Relaxed surfaces of GaNi7 (Fm-3m)

Miller indices refer to the conventional cell with roughly a = 7.0 Å. A slab's termination, or an adsorbate's site, needn't be the most stable one. Unless it was free, the lattice is the bulk crystal's, which may come from another functional.

A (111) slab (3 Ga and 21 Ni atoms, net moment 12.9 μB), relaxed in r2SCAN with the first 8 atoms held:
24
Lattice="4.9633 0 0 -2.4816 4.2983 0 0 0 24.1112" pbc="T T F"
Ni 1.241 0.716 11.042
Ni 3.722 0.716 11.042
Ga 0 2.866 11.042
Ni 2.482 2.866 11.042
Ni 0 0 13.069
Ni 2.482 0 13.069
Ni -1.241 2.149 13.069
Ni 1.241 2.149 13.069
Ga 0 0 6.844
Ni 2.482 0.005 7.059
Ni 1.245 2.147 7.059
Ni 3.718 2.147 7.059
Ni 0 1.421 9.008
Ni -1.251 3.588 9.008
Ni 1.251 3.588 9.008
Ni 2.482 1.433 9.054
Ni 0 1.434 15.089
Ga 2.482 1.433 15.084
Ni -1.239 3.581 15.089
Ni 1.239 3.581 15.089
Ni 1.232 0.711 17.089
Ni 3.732 0.711 17.089
Ni 0 2.866 17.08
Ni 2.482 2.876 17.089

A (331) slab (7 Ga and 49 Ni atoms, net moment 29.9 μB), relaxed in r2SCAN with the first 24 atoms held:
56
Lattice="4.9633 0 0 2.4816 10.8172 0 0 0 24.4469" pbc="T T F"
Ni 2.482 4.555 10.211
Ni 4.963 4.555 10.211
Ni 3.722 9.963 10.211
Ni 6.204 9.963 10.211
Ni 2.482 1.139 11.016
Ga 4.963 1.139 11.016
Ni 3.722 6.547 11.016
Ni 6.204 6.547 11.016
Ni 1.241 3.131 11.821
Ni 3.722 3.131 11.821
Ni 2.482 8.54 11.821
Ni 4.963 8.54 11.821
Ga 2.482 5.124 12.626
Ni 4.963 5.124 12.626
Ni 3.722 10.533 12.626
Ni 6.204 10.533 12.626
Ni 2.482 1.708 13.431
Ni 4.963 1.708 13.431
Ni 3.722 7.117 13.431
Ni 6.204 7.117 13.431
Ni 1.241 3.701 14.236
Ni 3.722 3.701 14.236
Ni 2.482 9.109 14.236
Ga 4.963 9.109 14.236
Ni 2.482 7.433 7.145
Ni 4.963 7.409 7.1
Ni 1.25 1.986 7.152
Ni 3.713 1.986 7.152
Ga 2.482 4.059 7.627
Ni 4.963 3.958 7.825
Ni 3.713 9.391 7.802
Ni 6.214 9.391 7.802
Ni 2.482 0.511 8.607
Ni 4.963 0.524 8.568
Ni 3.723 5.927 8.574
Ni 6.203 5.927 8.574
Ni 1.25 2.57 9.406
Ni 3.713 2.57 9.406
Ni 2.482 7.959 9.419
Ga 4.963 7.955 9.434
Ni 1.234 0.302 15.029
Ni 3.729 0.302 15.029
Ni 2.482 5.725 15.013
Ni 4.963 5.697 15.013
Ni 2.482 2.317 15.876
Ni 3.715 7.709 15.864
Ni 6.212 7.709 15.864
Ga 4.963 2.365 15.961
Ni 1.251 4.361 16.605
Ni 3.712 4.361 16.605
Ni 2.482 9.691 16.617
Ni 4.963 9.664 16.645
Ni 1.254 0.781 17.337
Ni 3.71 0.781 17.337
Ni 4.963 6.292 17.365
Ga 2.482 6.316 17.457

A (110) slab (5 Ga and 35 Ni atoms, net moment 21.3 μB), relaxed in r2SCAN:
40
Lattice="4.9633 0 0 0 7.0191 0 0 0 26.3881" pbc="T T F"
Ni 1.24 1.77 7.167
Ni 3.723 1.77 7.167
Ga 0 6.865 8.073
Ni 2.482 0.004 8.279
Ni 0 3.506 8.29
Ni 2.482 3.52 8.252
Ni 1.241 5.277 9.437
Ni 3.722 5.277 9.437
Ni 1.231 1.752 9.499
Ni 3.732 1.752 9.499
Ni 2.482 0.012 10.725
Ni 0 3.527 10.738
Ga 2.482 3.539 10.725
Ni 0 7.017 10.688
Ni 1.242 1.758 11.952
Ni 3.721 1.758 11.952
Ni 1.238 5.277 11.955
Ni 3.726 5.277 11.955
Ga 0 0.011 13.194
Ni 2.482 0 13.194
Ni 0 3.504 13.194
Ni 2.482 3.516 13.194
Ni 1.242 1.758 14.436
Ni 3.721 1.758 14.436
Ni 1.238 5.277 14.433
Ni 3.726 5.277 14.433
Ni 0 3.527 15.65
Ni 2.482 0.012 15.663
Ga 2.482 3.539 15.663
Ni 0 7.017 15.7
Ni 1.231 1.752 16.889
Ni 3.732 1.752 16.889
Ni 1.241 5.277 16.951
Ni 3.722 5.277 16.951
Ni 2.482 0.004 18.109
Ni 0 3.506 18.098
Ni 2.482 3.52 18.136
Ga 0 6.865 18.315
Ni 1.24 1.77 19.221
Ni 3.723 1.77 19.221

A (100) slab (3 Ga and 21 Ni atoms, net moment 12.7 μB), relaxed in r2SCAN with the first 8 atoms held:
24
Lattice="4.9633 0 0 0 4.9633 0 0 0 22.7539" pbc="T T F"
Ni 1.241 1.241 10.5
Ni 3.722 1.241 10.5
Ni 1.241 3.722 10.5
Ni 3.722 3.722 10.5
Ni 0 0 12.254
Ni 2.482 0 12.254
Ni 0 2.482 12.254
Ga 2.482 2.482 12.254
Ni 1.235 1.235 7.046
Ni 3.728 1.235 7.046
Ni 1.235 3.728 7.046
Ni 3.728 3.728 7.046
Ni 2.482 0 8.726
Ni 0 2.482 8.726
Ni 2.482 2.482 8.705
Ga 0 0 8.766
Ni 1.235 1.235 14.013
Ni 3.729 1.235 14.013
Ni 1.235 3.729 14.013
Ni 3.729 3.729 14.013
Ni 2.482 2.482 15.636
Ni 2.482 0 15.692
Ni 0 2.482 15.692
Ga 0 0 15.855
